Relaxed surfaces of Ge4Se7F2 (C2)

Miller indices refer to the conventional cell with roughly a = 11.0 Å, b = 6.0 Å, c = 30.9 Å, beta = 89.6°. A slab's termination, or an adsorbate's site, needn't be the most stable one. Unless it was free, the lattice is the bulk crystal's, which may come from another functional.

A (001) slab (6 F, 12 Ge and 21 Se atoms), relaxed in r2SCAN+rVV10:
39
Lattice="5.9712 0 0 -2.9856 5.5259 0 0 0 42.6358" pbc="T T F"
F 3.238 1.71 6.949
F -1.099 4.61 6.963
Se 0.41 1.941 7.777
Ge 4.141 1.851 8.435
Ge -1.623 5.4 8.42
Se 3.169 3.714 9.521
Se 3.294 0.119 9.757
F 0.79 0.646 11.821
Se 4.521 2.658 12.642
Ge -0.054 0.889 13.327
Se 1.518 4.592 13.778
Ge 2.981 2.854 14.427
Se 1.567 1.046 15.023
Se -1.587 3.081 16.322
Se 1.47 5.021 17.618
Ge 2.96 3.274 18.202
Se 1.53 1.498 18.831
Ge -0.024 5.243 19.444
Se -1.516 3.497 20.026
Se 1.406 5.448 21.318
Se 1.47 1.873 22.61
Ge 2.961 0.127 23.192
Se -1.456 3.873 23.805
Ge -0.026 2.096 24.434
Se 4.456 0.349 25.018
Se 1.399 2.289 26.314
Se -1.419 4.325 27.612
Ge -0.004 2.517 28.209
Se 4.504 0.779 28.857
Ge 2.932 4.482 29.308
Se 1.535 2.713 29.994
F -2.195 4.725 30.815
Se 0.309 5.252 32.878
Se 0.184 1.657 33.115
Ge 1.156 3.52 34.201
Ge -1.623 5.496 34.216
Se 3.395 3.43 34.859
F 1.886 0.76 35.673
F 0.252 3.661 35.687

A (001) slab (12 F, 24 Ge and 42 Se atoms), relaxed in r2SCAN+rVV10 with the first 40 atoms held:
78
Lattice="5.9712 0 0 -2.9856 5.5259 0 0 0 73.508" pbc="T T F"
Se 1.422 5.448 21.318
Se 1.485 1.875 22.608
Ge 2.977 0.129 23.192
Se -1.442 3.875 23.801
Ge -0.012 2.099 24.432
Se 4.47 0.352 25.018
Se 1.413 2.296 26.312
Se -1.405 4.339 27.598
Ge 0.008 2.533 28.204
Se 4.517 0.796 28.86
Ge 2.947 4.497 29.296
Se 1.548 2.733 29.987
F -2.17 4.731 30.799
Se 0.293 5.245 32.894
Se 0.168 1.649 33.078
Ge 1.137 3.496 34.196
Ge -1.66 5.486 34.201
Se 3.366 3.436 34.903
F 1.833 0.795 35.641
F 0.234 3.611 35.686
F 3.219 1.682 37.822
F -1.153 4.497 37.867
Se 0.38 1.857 38.605
Ge 4.123 1.797 39.312
Ge -1.66 5.333 39.307
Se 3.154 3.643 40.43
Se 3.278 0.047 40.614
F 0.815 0.562 42.709
Se 4.534 2.56 43.521
Ge -0.038 0.795 44.212
Se 1.532 4.496 44.648
Ge 2.993 2.76 45.304
Se 1.58 0.953 45.91
Se -1.573 2.997 47.196
Se 1.485 4.94 48.49
Ge 2.974 3.194 49.076
Se 1.544 1.418 49.707
Ge -0.009 5.163 50.316
Se -1.501 3.418 50.9
Se 1.422 5.37 52.19
F 3.245 1.719 6.941
F -1.094 4.617 6.953
Se 0.421 1.95 7.774
Ge 4.15 1.859 8.426
Ge -1.614 5.407 8.411
Se 3.182 3.721 9.515
Se 3.305 0.126 9.746
F 0.808 0.641 11.83
Se 4.533 2.65 12.643
Ge -0.041 0.884 13.333
Se 1.531 4.586 13.781
Ge 2.994 2.849 14.428
Se 1.579 1.042 15.029
Se -1.572 3.078 16.321
Se 1.486 5.02 17.617
Ge 2.975 3.273 18.202
Se 1.546 1.497 18.832
Ge -0.008 5.242 19.444
Se -1.5 3.496 20.026
Se 1.486 1.796 53.482
Ge 2.978 0.051 54.064
Se -1.44 3.796 54.676
Ge -0.01 2.019 55.306
Se 4.471 0.273 55.891
Se 1.414 2.215 57.187
Se -1.406 4.251 58.479
Ge 0.009 2.444 59.08
Se 4.516 0.707 59.727
Ge 2.944 4.409 60.175
Se 1.547 2.643 60.865
F -2.177 4.651 61.678
Se 0.319 5.167 63.762
Se 0.197 1.571 63.993
Ge 1.165 3.433 65.082
Ge -1.614 5.411 65.097
Se 3.406 3.342 65.734
F 1.892 0.676 66.555
F 0.26 3.573 66.567
